Relaxed structures: P63/mmc Ti2AlN(0001) on P63/mmc Nb4AlC3(0001)

13 cells of Ti2AlN(0001) on 12 of Nb4AlC3(0001), with [2-750] along [1-100]; the film is strained by +1.2% and +1.2% in the plane and −0.6% along its normal. The learned potential PET-MAD placed the film on the substrate, for up to three pairs of terminations. DFT then relaxed up to 6 Å on each side of the interface, with the rest of the substrate held and the rest of the film rigid, and the same atoms of each slab alone.

The interface (38 Al, 36 C, 26 N, 48 Nb and 52 Ti atoms), relaxed in r2SCAN+rVV10:
200
Lattice="0 10.8609 0 -9.4058 -5.4305 0 0 0 38.4" pbc="T T F"
Al -9.401 -1.813 7.417
Al -6.266 -1.813 7.417
Al -7.833 0.902 7.417
Al -4.698 0.902 7.417
Al -1.562 0.902 7.417
Al -9.401 3.617 7.417
Al -6.266 3.617 7.417
Al -3.13 3.617 7.417
Al -7.833 6.332 7.417
Al -4.698 6.332 7.417
Al -1.562 6.332 7.417
Al -3.13 9.047 7.417
Nb -7.84 -2.714 9.625
Nb -4.705 -2.714 9.625
Nb -6.273 0.001 9.625
Nb -3.138 0.001 9.625
Nb -0.002 0.001 9.625
Nb -7.84 2.716 9.625
Nb -4.705 2.716 9.625
Nb -1.57 2.716 9.625
Nb -6.273 5.431 9.625
Nb -3.138 5.431 9.625
Nb -0.002 5.431 9.625
Nb -1.57 8.146 9.625
C -6.272 -3.621 10.8
C -7.84 -0.905 10.8
C -4.705 -0.905 10.8
C -1.57 -0.905 10.8
C -6.272 1.81 10.8
C -3.137 1.81 10.8
C -0.002 1.81 10.8
C -7.84 4.525 10.8
C -4.705 4.525 10.8
C -1.57 4.525 10.8
C -3.137 7.24 10.8
C -0.002 7.24 10.8
Nb -7.84 -4.525 12.1
Nb -6.273 -1.81 12.1
Nb -3.138 -1.81 12.1
Nb -7.84 0.906 12.1
Nb -4.705 0.906 12.1
Nb -1.57 0.906 12.1
Nb -6.273 3.621 12.1
Nb -3.138 3.621 12.1
Nb -0.002 3.621 12.1
Nb -4.705 6.336 12.1
Nb -1.57 6.336 12.1
Nb -0.002 9.051 12.1
C -9.403 -5.428 13.423
C -7.839 -2.712 13.416
C -6.272 -0.003 13.421
C -3.131 0 13.425
C -7.838 2.71 13.427
C -4.708 2.708 13.425
C -1.571 2.72 13.424
C -6.273 5.429 13.416
C -3.14 5.431 13.42
C -0.007 5.434 13.425
C -4.703 8.142 13.415
C -1.565 8.151 13.426
Nb -6.271 -3.62 14.764
Nb -7.849 -0.909 14.761
Nb -4.695 -0.908 14.764
Nb -1.55 -0.889 14.767
Nb -6.265 1.786 14.766
Nb -3.13 1.808 14.768
Nb -0.004 1.817 14.765
Nb -7.827 4.521 14.765
Nb -4.705 4.512 14.764
Nb -1.591 4.531 14.763
Nb -3.134 7.247 14.76
Nb -0.001 7.243 14.764
C -7.827 -4.492 16.047
C -6.253 -1.827 16.04
C -4.73 6.33 16.038
C -4.673 0.846 16.086
C -7.84 0.883 16.067
C -1.536 0.954 16.093
C -9.383 3.639 16.071
C -6.289 3.6 16.066
C -3.195 3.616 16.087
C -0.007 3.652 16.062
C -1.598 6.347 16.065
C -3.114 9.033 16.058
Nb -7.835 -2.668 17.236
Nb -6.274 -0.067 17.246
Nb -3.031 -0.048 17.234
Nb -4.78 2.628 17.237
Nb -1.587 2.823 17.235
Nb -6.292 5.415 17.238
Nb -3.204 5.457 17.245
Nb -4.68 8.127 17.235
Nb -9.334 -5.39 17.25
Nb -7.851 2.677 17.259
Nb -0.035 5.477 17.252
Nb -1.522 8.153 17.257
Ti -7.24 4.014 19.745
Ti -0.002 7.317 19.739
Ti -2.938 8.149 19.75
Ti -7.976 -4.017 19.773
Ti -5.824 -1.835 19.773
Ti -8.646 -1.065 19.753
Ti -3.719 0.265 19.826
Ti -6.543 1.149 19.76
Ti -1.425 2.221 19.841
Ti -4.29 3.225 19.823
Ti -2.073 5.226 19.769
Ti -5.032 6.093 19.77
Ti -0.797 10.169 19.777
N -7.48 -2.311 20.947
N -2.476 -1.034 20.926
N -5.36 -0.176 20.945
N -8.202 0.639 20.904
N -0.239 1 20.947
N -3.141 1.905 20.941
N -6.017 2.779 20.92
N -8.936 3.556 20.907
N -0.935 3.939 20.921
N -3.823 4.858 20.948
N -6.743 5.658 20.948
N -1.689 6.907 20.911
N -4.604 7.754 20.955
Ti -6.277 -3.539 22.072
Ti -9.158 -2.717 22.086
Ti -4.125 -1.449 22.084
Ti -7.007 -0.602 22.072
Ti -1.948 0.625 22.094
Ti -4.837 1.496 22.089
Ti -7.722 2.325 22.066
Ti -2.642 3.569 22.091
Ti -5.548 4.419 22.082
Ti -8.452 5.218 22.073
Ti -0.476 5.641 22.069
Ti -3.369 6.496 22.07
Ti -1.23 8.569 22.071
Al -7.966 -3.956 24.304
Al -5.795 -1.868 24.304
Al -8.69 -1.032 24.304
Al -3.625 0.221 24.304
Al -6.519 1.056 24.304
Al -1.454 2.309 24.304
Al -4.348 3.145 24.304
Al -7.242 3.98 24.304
Al -2.178 5.234 24.304
Al -5.072 6.069 24.304
Al -0.007 7.322 24.304
Al -2.901 8.158 24.304
Al -0.731 10.246 24.304
Ti -6.279 -3.537 26.5
Ti -9.173 -2.702 26.5
Ti -4.108 -1.448 26.5
Ti -7.003 -0.613 26.5
Ti -1.938 0.64 26.5
Ti -4.832 1.476 26.5
Ti -7.726 2.311 26.5
Ti -2.661 3.564 26.5
Ti -5.556 4.4 26.5
Ti -8.45 5.235 26.5
Ti -0.491 5.653 26.5
Ti -3.385 6.488 26.5
Ti -1.214 8.577 26.5
N -7.484 -2.283 27.643
N -2.42 -1.03 27.643
N -5.314 -0.194 27.643
N -8.208 0.641 27.643
N -0.249 1.059 27.643
N -3.143 1.895 27.643
N -6.037 2.73 27.643
N -8.931 3.565 27.643
N -0.973 3.983 27.643
N -3.867 4.819 27.643
N -6.761 5.654 27.643
N -1.696 6.907 27.643
N -4.59 7.743 27.643
Ti -7.966 -3.955 28.805
Ti -5.795 -1.867 28.805
Ti -8.689 -1.031 28.805
Ti -3.624 0.222 28.805
Ti -6.519 1.058 28.805
Ti -1.454 2.311 28.805
Ti -4.348 3.146 28.805
Ti -7.242 3.982 28.805
Ti -2.178 5.235 28.805
Ti -5.072 6.07 28.805
Ti -0.007 7.324 28.805
Ti -2.901 8.159 28.805
Ti -0.73 10.248 28.805
Al -6.275 -3.536 31.025
Al -9.169 -2.7 31.025
Al -4.104 -1.447 31.025
Al -6.998 -0.612 31.025
Al -1.933 0.641 31.025
Al -4.827 1.477 31.025
Al -7.722 2.312 31.025
Al -2.657 3.566 31.025
Al -5.551 4.401 31.025
Al -8.445 5.236 31.025
Al -0.486 5.654 31.025
Al -3.381 6.49 31.025
Al -1.21 8.578 31.025

The strained slab of P63/mmc Ti2AlN(0001) alone (26 Al, 26 N and 52 Ti atoms), relaxed in r2SCAN+rVV10:
104
Lattice="0 10.8609 0 -9.4058 -5.4305 0 0 0 25.6" pbc="T T F"
Ti -7.964 -3.952 7.185
Ti -5.793 -1.864 7.185
Ti -8.688 -1.028 7.185
Ti -3.623 0.225 7.185
Ti -6.516 1.061 7.185
Ti -1.452 2.313 7.185
Ti -4.346 3.149 7.185
Ti -7.24 3.985 7.185
Ti -2.175 5.238 7.185
Ti -5.07 6.073 7.185
Ti -0.005 7.326 7.185
Ti -2.899 8.162 7.185
Ti -0.728 10.25 7.185
N -7.482 -2.282 8.298
N -2.417 -1.028 8.298
N -5.312 -0.193 8.298
N -8.206 0.643 8.298
N -0.247 1.06 8.298
N -3.141 1.896 8.298
N -6.035 2.731 8.298
N -8.929 3.566 8.298
N -0.97 3.984 8.298
N -3.864 4.82 8.298
N -6.758 5.655 8.298
N -1.694 6.908 8.298
N -4.588 7.744 8.298
Ti -6.277 -3.535 9.448
Ti -9.171 -2.699 9.448
Ti -4.106 -1.446 9.448
Ti -7 -0.611 9.448
Ti -1.936 0.643 9.448
Ti -4.83 1.478 9.449
Ti -7.724 2.314 9.448
Ti -2.659 3.567 9.448
Ti -5.553 4.402 9.448
Ti -8.447 5.238 9.448
Ti -0.489 5.655 9.448
Ti -3.383 6.491 9.448
Ti -1.212 8.58 9.448
Al -7.966 -3.953 11.682
Al -5.795 -1.864 11.682
Al -8.689 -1.028 11.682
Al -3.625 0.225 11.682
Al -6.519 1.06 11.682
Al -1.454 2.313 11.682
Al -4.348 3.149 11.682
Al -7.242 3.984 11.682
Al -2.178 5.237 11.682
Al -5.072 6.073 11.682
Al -0.007 7.326 11.682
Al -2.901 8.162 11.682
Al -0.731 10.25 11.682
Ti -6.279 -3.533 13.878
Ti -9.173 -2.698 13.878
Ti -4.108 -1.444 13.878
Ti -7.002 -0.609 13.878
Ti -1.938 0.644 13.878
Ti -4.832 1.48 13.878
Ti -7.726 2.315 13.878
Ti -2.661 3.568 13.878
Ti -5.555 4.404 13.878
Ti -8.449 5.239 13.878
Ti -0.491 5.657 13.878
Ti -3.385 6.492 13.878
Ti -1.214 8.581 13.878
N -7.484 -2.279 15.021
N -2.419 -1.026 15.021
N -5.314 -0.19 15.021
N -8.208 0.645 15.021
N -0.249 1.063 15.021
N -3.143 1.898 15.021
N -6.037 2.734 15.021
N -8.931 3.569 15.021
N -0.972 3.987 15.021
N -3.866 4.823 15.021
N -6.761 5.658 15.021
N -1.696 6.911 15.021
N -4.59 7.747 15.021
Ti -7.965 -3.951 16.183
Ti -5.795 -1.863 16.183
Ti -8.689 -1.027 16.183
Ti -3.624 0.226 16.183
Ti -6.518 1.062 16.183
Ti -1.454 2.315 16.183
Ti -4.348 3.15 16.183
Ti -7.242 3.986 16.183
Ti -2.177 5.239 16.183
Ti -5.071 6.074 16.183
Ti -0.007 7.327 16.183
Ti -2.901 8.163 16.183
Ti -0.73 10.252 16.183
Al -6.274 -3.532 18.403
Al -9.168 -2.696 18.403
Al -4.104 -1.443 18.403
Al -6.998 -0.608 18.403
Al -1.933 0.645 18.403
Al -4.827 1.481 18.403
Al -7.721 2.316 18.403
Al -2.657 3.57 18.403
Al -5.551 4.405 18.403
Al -8.445 5.24 18.403
Al -0.486 5.658 18.403
Al -3.38 6.494 18.403
Al -1.21 8.582 18.403

The interface (38 Al, 36 C, 26 N, 48 Nb and 52 Ti atoms), relaxed in r2SCAN+rVV10:
200
Lattice="0 10.8609 0 -9.4058 -5.4305 0 0 0 38.4" pbc="T T F"
Nb -7.836 -2.716 7.544
Nb -9.404 -0.001 7.544
Nb -6.269 -0.001 7.544
Nb -3.133 -0.001 7.544
Nb -7.836 2.714 7.544
Nb -4.701 2.714 7.544
Nb -1.566 2.714 7.544
Nb -9.404 5.429 7.544
Nb -6.269 5.429 7.544
Nb -3.133 5.429 7.544
Nb -4.701 8.144 7.544
Nb -1.566 8.145 7.544
C -6.27 -1.812 8.652
C -7.837 0.903 8.652
C -4.702 0.903 8.652
C -1.567 0.903 8.652
C -6.27 3.619 8.652
C -3.134 3.619 8.652
C 0.001 3.619 8.652
C -7.837 6.334 8.652
C -4.702 6.334 8.652
C -1.567 6.334 8.652
C -3.135 9.049 8.652
C 0.001 9.049 8.652
Nb -9.404 -3.62 10.027
Nb -6.269 -3.62 10.027
Nb -7.837 -0.905 10.027
Nb -4.701 -0.904 10.027
Nb -1.566 -0.904 10.027
Nb -9.404 1.811 10.027
Nb -6.269 1.811 10.027
Nb -3.134 1.811 10.027
Nb -7.837 4.526 10.027
Nb -4.701 4.526 10.027
Nb -1.566 4.526 10.027
Nb -3.134 7.241 10.027
C -7.837 -2.718 11.323
C -9.405 -0.003 11.323
C -6.269 -0.003 11.323
C -3.134 -0.003 11.323
C -7.837 2.713 11.323
C -4.702 2.713 11.323
C -1.567 2.713 11.323
C -9.405 5.428 11.323
C -6.269 5.428 11.323
C -3.134 5.428 11.323
C -4.702 8.143 11.323
C -1.567 8.143 11.323
Nb -9.399 -1.813 12.658
Nb -6.267 -1.818 12.672
Nb -7.838 0.895 12.655
Nb -4.704 0.888 12.659
Nb -1.567 0.897 12.657
Nb -6.261 3.616 12.655
Nb -3.136 3.618 12.658
Nb -7.821 6.335 12.659
Nb -4.697 6.334 12.672
Nb -1.574 6.342 12.661
Nb -3.135 9.049 12.672
Nb -0.002 9.052 12.655
C -9.402 -3.621 13.927
C -6.282 1.787 13.944
C -3.134 1.804 13.928
C -7.813 4.521 13.945
C -1.571 4.525 13.928
C -0.011 7.259 13.945
C -7.873 -0.928 13.963
C -4.702 -0.899 13.989
C -1.565 -0.865 13.965
C -4.666 4.501 13.966
C -6.275 7.234 13.99
C -3.128 7.234 13.991
Nb -6.334 -0.033 15.147
Nb -7.837 2.711 15.148
Nb -4.72 2.66 15.128
Nb -1.565 2.713 15.115
Nb -9.351 5.44 15.126
Nb -6.21 5.385 15.149
Nb -0.033 5.467 15.127
Nb -1.56 8.216 15.147
Nb -7.858 -2.747 15.177
Nb -4.702 -2.716 15.174
Nb -3.147 0.031 15.177
Nb -3.098 5.422 15.181
Al -6.397 -1.773 17.446
Al -3.043 -1.737 17.448
Al -8.083 0.958 17.423
Al -0.612 1.367 17.444
Al -3.21 2.572 17.446
Al -6.195 3.384 17.421
Al -9.233 3.805 17.422
Al -0.883 4.214 17.446
Al -4.678 6.236 17.449
Al -5.001 0.536 17.466
Al -7.37 6.262 17.468
Al -1.728 6.778 17.469
Ti -9.227 -2.344 19.696
Ti -7.024 -0.21 19.71
Ti -2.108 1.021 19.7
Ti -4.924 1.984 19.712
Ti -7.831 2.716 19.672
Ti -2.748 4.033 19.699
Ti -5.698 4.877 19.712
Ti -8.65 5.594 19.715
Ti -0.514 5.995 19.714
Ti -1.361 8.91 19.712
Ti -6.377 -3.169 19.775
Ti -4.25 -1.029 19.774
Ti -3.46 6.92 19.779
N -8.744 -0.658 20.848
N -0.892 -0.24 20.85
N -6.613 1.481 20.844
N -1.561 2.713 20.796
N -4.456 3.611 20.849
N -7.373 4.388 20.846
N -0.106 7.705 20.846
N -8.075 -3.587 20.86
N -5.899 -1.468 20.911
N -3.764 0.646 20.862
N -2.255 5.656 20.863
N -5.176 6.481 20.914
N -3.019 8.563 20.914
Ti -4.702 -2.715 22.047
Ti -7.597 -1.887 22.017
Ti -2.534 -0.622 22.017
Ti -5.42 0.229 22.021
Ti -8.3 1.037 21.995
Ti -0.375 1.456 21.998
Ti -3.248 2.314 21.997
Ti -6.148 3.151 21.995
Ti -9.055 3.956 21.997
Ti -1.069 4.373 21.997
Ti -3.968 5.222 22.015
Ti -6.891 6.049 22.021
Ti -1.789 7.297 22.023
Al -6.387 -3.134 24.237
Al -9.281 -2.299 24.237
Al -4.216 -1.046 24.237
Al -7.111 -0.21 24.237
Al -2.046 1.043 24.237
Al -4.94 1.879 24.237
Al -7.834 2.714 24.237
Al -2.77 3.967 24.237
Al -5.664 4.803 24.237
Al -8.558 5.638 24.237
Al -0.599 6.056 24.237
Al -3.493 6.891 24.237
Al -1.322 8.98 24.237
Ti -7.594 -1.879 26.433
Ti -2.529 -0.626 26.433
Ti -5.423 0.209 26.433
Ti -8.318 1.045 26.433
Ti -0.359 1.462 26.433
Ti -3.253 2.298 26.433
Ti -6.147 3.133 26.433
Ti -9.041 3.969 26.433
Ti -1.082 4.387 26.433
Ti -3.977 5.222 26.433
Ti -6.871 6.057 26.433
Ti -1.806 7.311 26.433
Ti -4.7 8.146 26.433
N -8.076 -3.549 27.576
N -5.905 -1.46 27.576
N -8.799 -0.625 27.576
N -0.841 -0.207 27.576
N -3.735 0.628 27.576
N -6.629 1.464 27.576
N -1.564 2.717 27.576
N -4.458 3.552 27.576
N -7.352 4.388 27.576
N -2.288 5.641 27.576
N -5.182 6.476 27.576
N -0.117 7.729 27.576
N -3.011 8.565 27.576
Ti -6.387 -3.133 28.738
Ti -9.281 -2.297 28.738
Ti -4.216 -1.044 28.738
Ti -7.11 -0.209 28.738
Ti -2.046 1.044 28.738
Ti -4.94 1.88 28.738
Ti -7.834 2.715 28.738
Ti -2.769 3.968 28.738
Ti -5.663 4.804 28.738
Ti -8.557 5.639 28.738
Ti -0.599 6.057 28.738
Ti -3.493 6.893 28.738
Ti -1.322 8.981 28.738
Al -7.59 -1.878 30.958
Al -2.525 -0.625 30.958
Al -5.419 0.211 30.958
Al -8.313 1.046 30.958
Al -0.354 1.464 30.958
Al -3.249 2.299 30.958
Al -6.143 3.135 30.958
Al -9.037 3.97 30.958
Al -1.078 4.388 30.958
Al -3.972 5.223 30.958
Al -6.866 6.059 30.958
Al -1.802 7.312 30.958
Al -4.696 8.147 30.958

The interface (38 Al, 36 C, 26 N, 48 Nb and 52 Ti atoms), relaxed in r2SCAN+rVV10:
200
Lattice="0 10.8609 0 -9.4058 -5.4305 0 0 0 38.4" pbc="T T F"
Al -9.401 -1.813 7.532
Al -6.266 -1.813 7.532
Al -7.833 0.902 7.532
Al -4.698 0.902 7.532
Al -1.562 0.902 7.532
Al -9.401 3.617 7.532
Al -6.266 3.617 7.532
Al -3.13 3.617 7.532
Al -7.833 6.332 7.532
Al -4.698 6.332 7.532
Al -1.562 6.332 7.532
Al -3.13 9.047 7.532
Nb -7.84 -2.714 9.74
Nb -4.705 -2.714 9.74
Nb -6.273 0.001 9.74
Nb -3.138 0.001 9.74
Nb -0.002 0.001 9.74
Nb -7.84 2.716 9.74
Nb -4.705 2.716 9.74
Nb -1.57 2.716 9.74
Nb -6.273 5.431 9.74
Nb -3.138 5.431 9.74
Nb -0.002 5.431 9.74
Nb -1.57 8.146 9.74
C -6.272 -3.621 10.915
C -7.84 -0.905 10.915
C -4.705 -0.905 10.915
C -1.57 -0.905 10.915
C -6.272 1.81 10.915
C -3.137 1.81 10.915
C -0.002 1.81 10.915
C -7.84 4.525 10.915
C -4.705 4.525 10.915
C -1.57 4.525 10.915
C -3.137 7.24 10.915
C -0.002 7.24 10.915
Nb -7.84 -4.525 12.215
Nb -6.273 -1.81 12.215
Nb -3.138 -1.81 12.215
Nb -7.84 0.906 12.215
Nb -4.705 0.906 12.215
Nb -1.57 0.906 12.215
Nb -6.273 3.621 12.215
Nb -3.138 3.621 12.215
Nb -0.002 3.621 12.215
Nb -4.705 6.336 12.215
Nb -1.57 6.336 12.215
Nb -0.002 9.051 12.215
C -9.398 -5.426 13.543
C -7.836 -2.711 13.545
C -6.28 0 13.54
C -3.133 -0.004 13.534
C -7.843 2.716 13.546
C -4.707 2.708 13.543
C -1.564 2.71 13.546
C -6.267 5.429 13.544
C -3.134 5.42 13.543
C -0.007 5.43 13.547
C -4.703 8.143 13.534
C -1.569 8.142 13.535
Nb -9.385 -3.615 14.889
Nb -6.267 -3.619 14.887
Nb -7.854 -0.903 14.896
Nb -4.709 -0.905 14.875
Nb -6.274 1.805 14.879
Nb -3.131 1.798 14.886
Nb -7.83 4.525 14.883
Nb -4.698 4.509 14.88
Nb -1.564 4.511 14.892
Nb -3.133 7.228 14.883
Nb -0.011 7.241 14.89
Nb -1.555 9.95 14.878
C -3.138 9.042 16.123
C -7.791 -4.49 16.194
C -9.401 -1.806 16.234
C -6.245 -1.787 16.163
C -7.888 0.916 16.194
C -4.709 0.873 16.16
C -1.551 0.86 16.166
C -6.263 3.608 16.173
C -3.126 3.559 16.191
C -4.681 6.327 16.166
C -1.609 6.348 16.175
C -0.015 9.067 16.176
Nb -6.316 0.041 17.346
Nb -3.119 -0.043 17.33
Nb -1.536 2.639 17.349
Nb -3.152 5.343 17.348
Nb -9.325 5.457 17.348
Nb -4.687 8.151 17.337
Nb -7.774 -2.659 17.379
Nb -4.723 2.65 17.351
Nb -7.859 2.75 17.352
Nb -6.221 5.415 17.354
Nb -0.079 5.47 17.377
Nb -1.593 8.16 17.366
Al -8.948 -3.427 19.724
Al -5.791 -1.2 19.735
Al -1.281 -0.049 19.704
Al -3.865 1.212 19.697
Al -6.614 1.805 19.681
Al -4.6 4.162 19.689
Al -7.658 4.709 19.677
Al -2.446 6.419 19.747
Al -5.522 6.852 19.7
Al -0.031 7.847 19.684
Al -3.227 8.995 19.685
Al -8.404 -0.681 19.761
Al -1.669 3.834 19.758
Ti -6.639 -2.724 21.931
Ti -2.162 1.488 21.938
Ti -5.064 2.321 21.947
Ti -7.983 3.063 21.949
Ti -5.882 5.219 21.941
Ti -0.736 6.367 21.943
Ti -8.768 -4.893 21.977
Ti -4.337 -0.619 21.985
Ti -7.211 0.19 21.993
Ti -0.05 3.518 22.048
Ti -2.962 4.422 22.006
Ti -3.709 7.316 21.989
Ti -1.488 9.292 21.952
N -4.899 -2.304 23.1
N -7.757 -1.479 23.147
N -2.658 -0.229 23.093
N -5.55 0.626 23.118
N -8.461 1.415 23.119
N -3.399 2.716 23.115
N -6.308 3.531 23.108
N -9.21 4.314 23.113
N -4.178 5.64 23.123
N -7.07 6.447 23.11
N -1.968 7.662 23.107
N -0.519 1.839 23.151
N -1.253 4.775 23.161
Ti -8.234 -3.169 24.284
Ti -6.056 -1.068 24.277
Ti -8.956 -0.231 24.288
Ti -1.007 0.167 24.269
Ti -3.877 1.028 24.268
Ti -6.77 1.857 24.27
Ti -1.733 3.102 24.293
Ti -4.629 3.956 24.272
Ti -7.521 4.763 24.266
Ti -2.457 6.038 24.28
Ti -5.365 6.88 24.267
Ti -0.282 8.098 24.262
Ti -3.171 8.956 24.279
Al -8.724 -4.831 26.492
Al -6.553 -2.742 26.492
Al -4.383 -0.654 26.492
Al -7.277 0.182 26.492
Al -2.212 1.435 26.492
Al -5.106 2.27 26.492
Al -8.001 3.106 26.492
Al -0.042 3.523 26.492
Al -2.936 4.359 26.492
Al -5.83 5.194 26.492
Al -0.765 6.448 26.492
Al -3.659 7.283 26.492
Al -1.489 9.372 26.492
Ti -8.242 -3.162 28.713
Ti -6.072 -1.074 28.713
Ti -8.966 -0.238 28.713
Ti -1.007 0.179 28.713
Ti -3.901 1.015 28.713
Ti -6.795 1.85 28.713
Ti -1.73 3.103 28.713
Ti -4.624 3.939 28.713
Ti -7.519 4.774 28.713
Ti -2.454 6.027 28.713
Ti -5.348 6.863 28.713
Ti -0.283 8.116 28.713
Ti -3.177 8.952 28.713
N -4.866 -2.325 29.841
N -7.76 -1.49 29.841
N -2.695 -0.236 29.841
N -5.589 0.599 29.841
N -8.483 1.435 29.841
N -0.524 1.852 29.841
N -3.419 2.688 29.841
N -6.313 3.523 29.841
N -9.207 4.359 29.841
N -1.248 4.776 29.841
N -4.142 5.612 29.841
N -7.036 6.447 29.841
N -1.972 7.7 29.841
Ti -8.723 -4.835 30.976
Ti -6.553 -2.747 30.976
Ti -4.382 -0.658 30.976
Ti -7.276 0.177 30.976
Ti -2.211 1.43 30.976
Ti -5.106 2.266 30.976
Ti -8 3.101 30.976
Ti -0.041 3.519 30.976
Ti -2.935 4.354 30.976
Ti -5.829 5.19 30.976
Ti -0.764 6.443 30.976
Ti -3.659 7.279 30.976
Ti -1.488 9.367 30.976

The strained slab of P63/mmc Ti2AlN(0001) alone (26 Al, 26 N and 52 Ti atoms), relaxed in r2SCAN+rVV10:
104
Lattice="0 10.8609 0 -9.4058 -5.4305 0 0 0 25.6" pbc="T T F"
Al -8.235 -3.193 7.187
Al -6.064 -1.104 7.187
Al -8.958 -0.269 7.187
Al -1 0.148 7.187
Al -3.894 0.984 7.187
Al -6.788 1.819 7.187
Al -1.723 3.073 7.187
Al -4.617 3.908 7.187
Al -7.511 4.743 7.187
Al -2.447 5.997 7.187
Al -5.341 6.832 7.187
Al -0.276 8.085 7.187
Al -3.17 8.921 7.187
Ti -8.719 -4.858 9.388
Ti -6.549 -2.769 9.388
Ti -4.378 -0.68 9.388
Ti -7.272 0.155 9.388
Ti -2.208 1.408 9.388
Ti -5.102 2.244 9.388
Ti -7.996 3.079 9.388
Ti -0.037 3.497 9.387
Ti -2.931 4.332 9.388
Ti -5.825 5.168 9.387
Ti -0.76 6.421 9.388
Ti -3.655 7.256 9.388
Ti -1.484 9.345 9.387
N -4.858 -2.356 10.559
N -7.752 -1.52 10.559
N -2.688 -0.267 10.559
N -5.582 0.569 10.559
N -8.476 1.404 10.559
N -0.517 1.822 10.559
N -3.411 2.657 10.559
N -6.305 3.493 10.559
N -9.199 4.328 10.559
N -1.24 4.746 10.559
N -4.135 5.581 10.559
N -7.029 6.417 10.559
N -1.964 7.67 10.559
Ti -8.233 -3.193 11.711
Ti -6.063 -1.104 11.711
Ti -8.957 -0.269 11.711
Ti -0.998 0.149 11.711
Ti -3.892 0.985 11.711
Ti -6.786 1.82 11.711
Ti -1.722 3.073 11.711
Ti -4.616 3.909 11.711
Ti -7.51 4.744 11.711
Ti -2.445 5.997 11.711
Ti -5.339 6.833 11.711
Ti -0.275 8.086 11.711
Ti -3.169 8.921 11.711
Al -8.719 -4.86 13.919
Al -6.549 -2.771 13.919
Al -4.378 -0.683 13.919
Al -7.272 0.153 13.919
Al -2.208 1.406 13.919
Al -5.102 2.241 13.919
Al -7.996 3.077 13.919
Al -0.037 3.494 13.919
Al -2.931 4.33 13.919
Al -5.825 5.165 13.919
Al -0.761 6.419 13.919
Al -3.655 7.254 13.919
Al -1.484 9.343 13.919
Ti -8.238 -3.192 16.139
Ti -6.067 -1.103 16.139
Ti -8.961 -0.267 16.139
Ti -1.002 0.15 16.139
Ti -3.896 0.986 16.139
Ti -6.79 1.821 16.139
Ti -1.726 3.074 16.139
Ti -4.62 3.91 16.139
Ti -7.514 4.745 16.139
Ti -2.449 5.998 16.139
Ti -5.343 6.834 16.139
Ti -0.279 8.087 16.139
Ti -3.173 8.923 16.139
N -4.861 -2.354 17.267
N -7.755 -1.519 17.267
N -2.691 -0.265 17.267
N -5.585 0.57 17.267
N -8.479 1.405 17.267
N -0.52 1.823 17.267
N -3.414 2.659 17.267
N -6.308 3.494 17.267
N -9.202 4.33 17.267
N -1.244 4.747 17.267
N -4.138 5.583 17.267
N -7.032 6.418 17.267
N -1.967 7.671 17.267
Ti -8.719 -4.864 18.402
Ti -6.548 -2.776 18.402
Ti -4.377 -0.687 18.402
Ti -7.272 0.148 18.402
Ti -2.207 1.401 18.402
Ti -5.101 2.237 18.402
Ti -7.995 3.072 18.402
Ti -0.036 3.49 18.402
Ti -2.93 4.325 18.402
Ti -5.824 5.161 18.402
Ti -0.76 6.414 18.402
Ti -3.654 7.25 18.402
Ti -1.483 9.338 18.402
